Relaxed surfaces of MoTc2W (Fm-3m)

Miller indices refer to the conventional cell with roughly a = 6.2 Å. A slab's termination, or an adsorbate's site, needn't be the most stable one. Unless it was free, the lattice is the bulk crystal's, which may come from another functional.

A (110) slab (7 Mo, 14 Tc and 7 W atoms), relaxed in r2SCAN:
28
Lattice="4.3992 0 0 0 6.2215 0 0 0 27.9377" pbc="T T F"
Mo 0 0 7.355
W 0 3.111 7.413
Tc 2.2 1.552 7.494
Tc 2.2 4.67 7.494
W 2.2 0 9.51
Mo 2.2 3.111 9.47
Tc 0 1.552 9.609
Tc 0 4.669 9.609
Mo 0 0 11.79
Tc 2.2 1.561 11.763
W 0 3.111 11.788
Tc 2.2 4.661 11.763
W 2.2 0 13.969
Tc 0 1.555 13.969
Mo 2.2 3.111 13.969
Tc 0 4.667 13.969
Mo 0 0 16.148
W 0 3.111 16.15
Tc 2.2 1.561 16.175
Tc 2.2 4.661 16.175
Tc 0 1.552 18.329
Tc 0 4.669 18.329
W 2.2 0 18.428
Mo 2.2 3.111 18.467
Tc 2.2 1.552 20.444
Tc 2.2 4.67 20.444
W 0 3.111 20.525
Mo 0 0 20.583

A (111) slab (4 Mo, 8 Tc and 4 W atoms), relaxed in r2SCAN with the first 6 atoms held:
16
Lattice="4.3992 0 0 -2.1996 3.8099 0 0 0 28.2099" pbc="T T F"
W 2.2 1.27 11.86
Tc 0 0 12.758
Mo 0 2.54 13.656
Tc 2.2 1.27 14.554
W 0 0 15.452
Tc 0 2.54 16.35
Tc 0 0 7.586
W 0 2.54 8.317
Tc 2.2 1.27 9.176
Mo 0 0 9.983
Tc 0 2.54 10.988
Mo 2.2 1.27 17.285
Tc 0 0 18.108
W 0 2.54 19.261
Tc 2.2 1.27 19.828
Mo 0 0 20.584

A (100) slab (5 Mo, 10 Tc and 5 W atoms), relaxed in r2SCAN with the first 8 atoms held:
20
Lattice="4.3992 0 0 0 4.3992 0 0 0 28.7383" pbc="T T F"
Mo 0 0 12.036
W 2.2 2.2 12.036
Tc 2.2 0 13.591
Tc 0 2.2 13.591
W 0 0 15.147
Mo 2.2 2.2 15.147
Tc 2.2 0 16.702
Tc 0 2.2 16.702
Tc 2.2 0 7.584
Tc 0 2.2 7.584
Mo 2.2 2.2 8.82
W 0 0 8.859
Tc 2.2 0 10.533
Tc 0 2.2 10.533
Mo 0 0 18.232
W 2.2 2.2 18.22
Tc 2.2 0 19.893
Tc 0 2.2 19.893
W 0 0 21.19
Mo 2.2 2.2 21.22

A (211) slab (8 Mo, 16 Tc and 8 W atoms), relaxed in r2SCAN:
32
Lattice="4.3992 0 0 0 10.7759 0 0 0 23.6297" pbc="T T F"
Tc 0 2.993 7.426
W 0 5.501 7.493
Mo 0 0.247 7.648
Tc 0 8.14 7.592
Mo 2.2 7.252 8.458
W 2.2 1.852 8.567
Tc 2.2 4.631 8.593
Tc 2.2 9.972 8.653
Mo 0 3.437 9.761
Tc 0 6.296 9.9
W 0 8.947 9.905
Tc 0 0.865 10.042
W 2.2 5.325 11.072
Tc 2.2 8.05 11.102
Mo 2.2 10.763 11.13
Tc 2.2 2.705 11.209
Tc 0 4.479 12.421
Mo 0 7.197 12.499
Tc 0 9.91 12.528
W 0 1.859 12.558
Tc 2.2 6.319 13.588
Tc 2.2 0.888 13.73
W 2.2 9.013 13.725
Mo 2.2 3.747 13.868
Tc 0 2.553 15.037
Tc 0 7.988 14.977
W 0 5.332 15.063
Mo 0 10.708 15.171
Mo 2.2 6.936 15.982
Tc 2.2 9.819 16.037
W 2.2 1.683 16.137
Tc 2.2 4.191 16.204

A (331) slab (16 Mo, 32 Tc and 16 W atoms), relaxed in r2SCAN:
64
Lattice="4.3992 0 0 0 19.1759 0 0 0 26.1584" pbc="T T F"
Mo 0 18.922 7.574
Tc 0 7.946 7.906
Tc 2.2 17.583 7.942
W 0 15.975 8.159
W 2.2 6.586 8.313
Tc 0 4.901 8.548
Tc 2.2 14.647 8.608
Mo 2.2 3.562 8.732
Mo 0 13.05 8.791
Tc 0 1.987 9.189
W 2.2 0.592 9.315
Tc 2.2 11.654 9.308
W 0 10.121 9.4
Tc 2.2 8.7 9.819
Tc 0 18.136 9.897
Mo 0 7.114 10.129
Mo 2.2 16.642 10.219
Tc 2.2 5.497 10.63
Tc 0 15.131 10.628
W 0 4.075 10.893
W 2.2 13.619 10.954
Tc 2.2 2.512 11.273
Tc 0 12.147 11.326
Mo 0 1.026 11.561
Mo 2.2 10.622 11.628
Tc 0 9.159 11.96
Tc 2.2 18.694 11.973
W 2.2 7.626 12.281
W 0 17.182 12.42
Tc 0 6.092 12.716
Tc 2.2 15.667 12.754
Mo 2.2 4.542 13.055
Mo 0 14.129 13.103
Tc 0 3.004 13.404
Tc 2.2 12.579 13.443
W 2.2 1.489 13.738
W 0 11.045 13.877
Tc 2.2 9.512 14.198
Tc 0 19.153 14.185
Mo 0 8.049 14.53
Mo 2.2 17.646 14.597
Tc 2.2 6.524 14.832
Tc 0 16.16 14.885
W 0 5.053 15.204
W 2.2 14.596 15.265
Tc 2.2 3.54 15.53
Tc 0 13.174 15.529
Mo 0 2.029 15.94
Mo 2.2 11.557 16.03
Tc 2.2 0.535 16.261
Tc 0 9.971 16.34
W 2.2 8.55 16.758
W 0 18.079 16.844
Tc 0 7.018 16.85
Tc 2.2 16.685 16.97
Mo 2.2 5.621 17.368
Mo 0 15.109 17.427
Tc 0 4.024 17.55
Tc 2.2 13.771 17.61
W 0 12.085 17.846
W 2.2 2.697 18
Tc 0 1.089 18.216
Tc 2.2 10.725 18.252
Mo 2.2 18.925 18.584

A (311) slab (14 Mo, 28 Tc and 14 W atoms), relaxed in r2SCAN:
56
Lattice="4.3992 0 0 0 14.5907 0 0 0 27.8709" pbc="T T F"
Mo 0 0.422 7.631
Tc 2.2 4.492 8.05
Tc 0 12.072 8.051
W 2.2 1.962 8.367
W 0 9.368 8.435
Tc 2.2 14.001 8.783
Tc 0 6.761 8.909
Mo 2.2 11.321 9.041
Mo 0 3.948 9.097
Tc 2.2 8.732 9.631
Tc 0 1.393 9.843
W 2.2 5.959 10.036
W 0 13.267 10.16
Tc 0 10.608 10.64
Tc 2.2 3.316 10.739
Mo 2.2 0.645 11.136
Mo 0 7.913 11.051
Tc 2.2 12.539 11.542
Tc 0 5.246 11.574
W 2.2 9.948 11.999
W 0 2.729 12.132
Tc 2.2 7.335 12.385
Tc 0 0.045 12.544
Mo 0 12.017 13.008
Mo 2.2 4.822 13.053
Tc 0 9.306 13.433
Tc 2.2 2.024 13.506
W 0 6.632 13.935
W 2.2 13.927 13.935
Tc 0 3.958 14.438
Tc 2.2 11.24 14.364
Mo 2.2 8.443 14.817
Mo 0 1.247 14.863
Tc 0 13.219 15.327
Tc 2.2 5.929 15.486
W 0 10.535 15.739
W 2.2 3.316 15.872
Tc 2.2 0.725 16.329
Tc 0 8.018 16.296
Mo 2.2 12.62 16.735
Mo 0 5.351 16.82
Tc 2.2 9.948 17.132
Tc 0 2.656 17.231
W 0 14.588 17.71
W 2.2 7.306 17.834
Tc 0 11.871 18.028
Tc 2.2 4.532 18.24
Mo 2.2 1.943 18.83
Mo 0 9.316 18.774
Tc 0 6.503 18.961
Tc 2.2 13.854 19.087
W 0 3.896 19.436
W 2.2 11.302 19.503
Tc 0 1.192 19.82
Tc 2.2 8.773 19.821
Mo 0 12.843 20.24

A (221) slab (10 Mo, 20 Tc and 10 W atoms), relaxed in r2SCAN:
40
Lattice="4.3992 0 0 0 13.1977 0 0 0 25.1091" pbc="T T F"
Tc 2.2 4.27 7.61
Mo 2.2 9.359 8.087
W 0 2.944 8.198
Tc 2.2 1.324 8.566
Tc 0 8.034 8.595
W 2.2 6.532 8.838
Mo 0 0.011 8.87
Tc 0 5.229 9.43
Tc 2.2 11.719 9.464
W 0 10.361 9.712
Mo 2.2 3.673 9.923
Tc 2.2 8.805 10.495
Tc 0 2.137 10.618
W 2.2 0.77 10.987
Mo 0 7.399 10.975
Tc 2.2 5.915 11.494
Tc 0 12.465 11.495
Mo 2.2 11.029 11.907
W 0 4.423 11.955
Tc 0 9.548 12.468
Tc 2.2 2.917 12.641
Mo 0 1.436 13.202
W 2.2 8.042 13.154
Tc 2.2 -0.001 13.615
Tc 0 6.55 13.615
Mo 2.2 5.065 14.134
W 0 11.694 14.122
Tc 2.2 10.328 14.491
Tc 0 3.659 14.614
Mo 0 8.792 15.187
W 2.2 2.103 15.397
Tc 0 0.745 15.646
Tc 2.2 7.236 15.679
Mo 2.2 12.453 16.239
W 0 5.932 16.272
Tc 2.2 4.43 16.514
Tc 0 11.14 16.544
W 2.2 9.52 16.912
Mo 0 3.106 17.022
Tc 0 8.195 17.499

A (210) slab (16 Mo, 32 Tc and 16 W atoms), relaxed in r2SCAN:
64
Lattice="6.2215 0 0 0 13.9116 0 0 0 25.8693" pbc="T T F"
Tc 1.542 1.894 7.602
Tc 4.68 1.894 7.602
Mo 0 13.877 8.021
W 3.111 13.895 8.085
Mo 3.111 7.302 8.209
W 0 7.132 8.259
Tc 1.55 5.001 8.89
Tc 4.671 5.001 8.89
Tc 1.557 11.845 8.889
Tc 4.664 11.845 8.889
Mo 3.111 2.897 9.264
Mo 0 9.599 9.252
W 0 2.867 9.353
W 3.111 9.69 9.372
Tc 1.557 0.712 10.159
Tc 4.664 0.712 10.159
Tc 1.561 7.691 10.239
Tc 4.661 7.691 10.239
Mo 0 5.6 10.812
W 3.111 5.585 10.819
W 0 12.521 10.774
Mo 3.111 12.506 10.765
Tc 1.561 3.458 11.511
Tc 4.661 3.458 11.511
Tc 1.534 10.392 11.545
Tc 4.687 10.392 11.545
Mo 0 1.408 12.244
W 3.111 1.405 12.248
W 0 8.34 12.305
Mo 3.111 8.336 12.283
Tc 1.559 13.221 12.903
Tc 4.663 13.221 12.903
Tc 1.552 6.255 12.966
Tc 4.67 6.255 12.966
W 0 4.16 13.621
Mo 3.111 4.156 13.626
Mo 0 11.14 13.586
W 3.111 11.136 13.565
Tc 1.577 9.085 14.325
Tc 4.645 9.085 14.325
Tc 1.55 2.107 14.358
Tc 4.672 2.107 14.358
Mo 0 6.97 15.105
W 3.111 6.955 15.096
W 0 13.892 15.05
Mo 3.111 13.877 15.058
Tc 1.55 11.785 15.63
Tc 4.671 11.785 15.63
Tc 1.553 4.853 15.71
Tc 4.668 4.853 15.71
W 3.111 2.697 16.516
W 0 9.787 16.497
Mo 0 2.667 16.605
Mo 3.111 9.877 16.617
Tc 1.561 0.564 16.979
Tc 4.661 0.564 16.979
Tc 1.553 7.631 16.981
Tc 4.668 7.631 16.981
W 3.111 12.344 17.611
Mo 0 12.175 17.661
W 0 5.582 17.784
Mo 3.111 5.599 17.849
Tc 1.569 3.67 18.267
Tc 4.653 3.67 18.267
